Relaxed structures: amorphous SiO2/HfO2 with an oxide layer of 50% Li and 50% Pr

Each slab has the added oxide between SiO2 below and HfO2 above. Learned potentials melted, quenched and relaxed it. DFT then relaxed only its middle, for up to 12 steps.

A slab (Hf24Li4O104Pr4Si24), relaxed in r2SCAN:
160
Lattice="10.5 0 0 0 10.5 0 0 0 29" pbc="T T F"
O 0.847 8.879 5.384
O 0.932 1.259 5.6
O 0.265 6.257 5.711
O 2.784 7.264 5.727
Si 1.23 7.497 6.155
Si 0.783 10.255 6.236
O 1.045 3.868 6.305
O 5.348 8.243 6.337
O 8.918 4.305 6.373
O 4.71 5.647 6.464
Si 10.377 4.962 6.618
Si 4.135 7.156 6.583
Si 1.398 2.364 6.729
O 9.794 10.191 6.832
O 8.168 1.87 6.955
O 2.973 2.084 7.031
O 4.761 0.127 7.121
O 6.418 3.913 7.152
Si 7.937 3.423 7.328
O 7.31 9.97 7.336
O 2.071 10.156 7.254
Si 5.804 9.42 7.405
Si 8.584 0.428 7.579
Si 3.33 0.616 7.66
Si 5.347 4.935 7.78
O 1.03 7.616 7.784
O 0.608 2.029 8.11
O 3.703 7.353 8.142
O 10.328 5.417 8.18
O 4.253 4.157 8.689
O 5.888 6.121 8.802
O 8.192 3.64 8.902
Si 0.256 6.779 8.949
O 5.713 8.797 8.909
O 9.165 0.664 9.101
Si 4.938 7.411 9.199
O 3.46 0.611 9.268
Si 10.467 1.578 9.518
O 9.447 7.452 9.67
O 1.267 6.371 10.125
Si 4.056 3.832 10.269
O 1.077 0.752 10.365
O 10.14 2.896 10.39
Si 8.726 3.702 10.429
Si 2.691 1.05 10.624
O 2.995 2.663 10.693
O 4.554 7.581 10.739
O 5.515 3.6 10.864
O 3.507 5.192 10.929
O 8.844 5.238 10.948
Li 5.997 9.75 11.023
Si 9.034 6.838 11.147
O 5.762 1.023 11.34
O 7.844 2.833 11.449
Si 6.285 2.47 11.756
Si 1.197 6.193 11.757
Si 3.929 6.488 11.768
O 7.777 7.557 11.834
O 2.987 0.229 11.972
O 10.357 7.133 12.105
O 2.497 7.09 12.287
O 1.101 4.772 12.377
O 5.037 6.119 12.842
O 6.236 9.369 12.923
Pr 1.078 9.48 13.059
O 5.965 2.6 13.335
Si 7.404 8.349 13.263
Pr 4.775 0.607 13.624
O 0.293 0.847 13.578
Pr 1.114 3.049 13.896
O 8.779 8.931 13.895
Li 9.089 0.919 14.265
Si 5.305 6.524 14.409
O 6.815 7.249 14.387
Li 6.349 3.867 14.589
O 9.526 3.021 14.672
O 4.109 7.6 14.662
O 2.944 1.902 14.801
O 1.22 7.923 14.883
O 2.919 9.761 15.175
O 5.272 5.224 15.302
Si 2.761 8.123 15.431
O 1.649 4.3 15.901
Li 3.686 4.31 15.95
Pr 9.309 7.815 15.904
O 8.088 1.32 15.965
Si 8.712 2.843 16.012
O 7.567 3.989 16.023
O 5.09 0.928 16.1
Hf 3.144 0.943 16.47
O 2.821 7.427 16.888
O 7.779 9.295 17.097
Hf 6.717 0.652 17.334
O 9.696 3.004 17.377
O 4.718 3.472 17.376
O 7.983 6.479 17.397
O 10.353 9.242 17.466
Hf 6.475 4.525 17.626
Hf 1.064 4.129 17.706
O 0.243 6.281 17.703
O 5.369 6.316 17.807
O 5.392 9.541 17.831
O 2.301 2.351 17.862
O 2.515 9.978 17.936
O 7.016 2.556 18.136
Hf 6.63 7.919 18.137
Hf 1.353 8.093 18.135
O 2.626 4.782 18.867
O 7.79 0.587 19.139
Hf 3.868 2.974 19.074
O 7.881 4.593 19.184
Hf 3.966 6.247 19.245
Hf 9.2 6.158 19.155
Hf 3.986 9.627 19.234
Hf 9.252 9.732 19.166
Hf 8.77 2.599 19.254
O 4.626 1.078 19.444
O 2.753 7.888 19.542
O 8.034 7.979 19.512
O 10.369 4.373 19.605
O 10.229 1.006 19.67
O 5.124 4.523 19.716
O 0.03 7.984 19.732
O 5.254 7.954 19.747
O 3.977 2.738 21.331
O 9.224 2.736 21.327
O 3.972 6.23 21.333
O 9.221 6.23 21.335
O 3.975 9.729 21.334
O 9.224 9.727 21.333
O 1.25 2.732 21.528
O 6.501 2.731 21.523
O 1.247 6.231 21.536
O 6.499 6.23 21.53
O 1.25 9.729 21.531
O 6.5 9.73 21.528
Hf 0.138 0.981 21.814
Hf 5.388 0.981 21.817
Hf 0.134 4.481 21.82
Hf 5.384 4.48 21.816
Hf 0.135 7.98 21.823
Hf 5.385 7.978 21.817
Hf 2.722 2.731 22.915
Hf 7.972 2.731 22.912
Hf 2.721 6.229 22.92
Hf 7.97 6.229 22.918
Hf 2.721 9.729 22.918
Hf 7.97 9.729 22.916
O 1.575 0.982 23.341
O 4.015 0.983 23.287
O 6.824 0.982 23.341
O 9.264 0.983 23.282
O 1.572 4.479 23.347
O 4.013 4.48 23.289
O 6.822 4.479 23.341
O 9.263 4.479 23.291
O 4.012 7.98 23.288
O 6.822 7.981 23.343
O 9.262 7.98 23.293
O 1.572 7.983 23.351
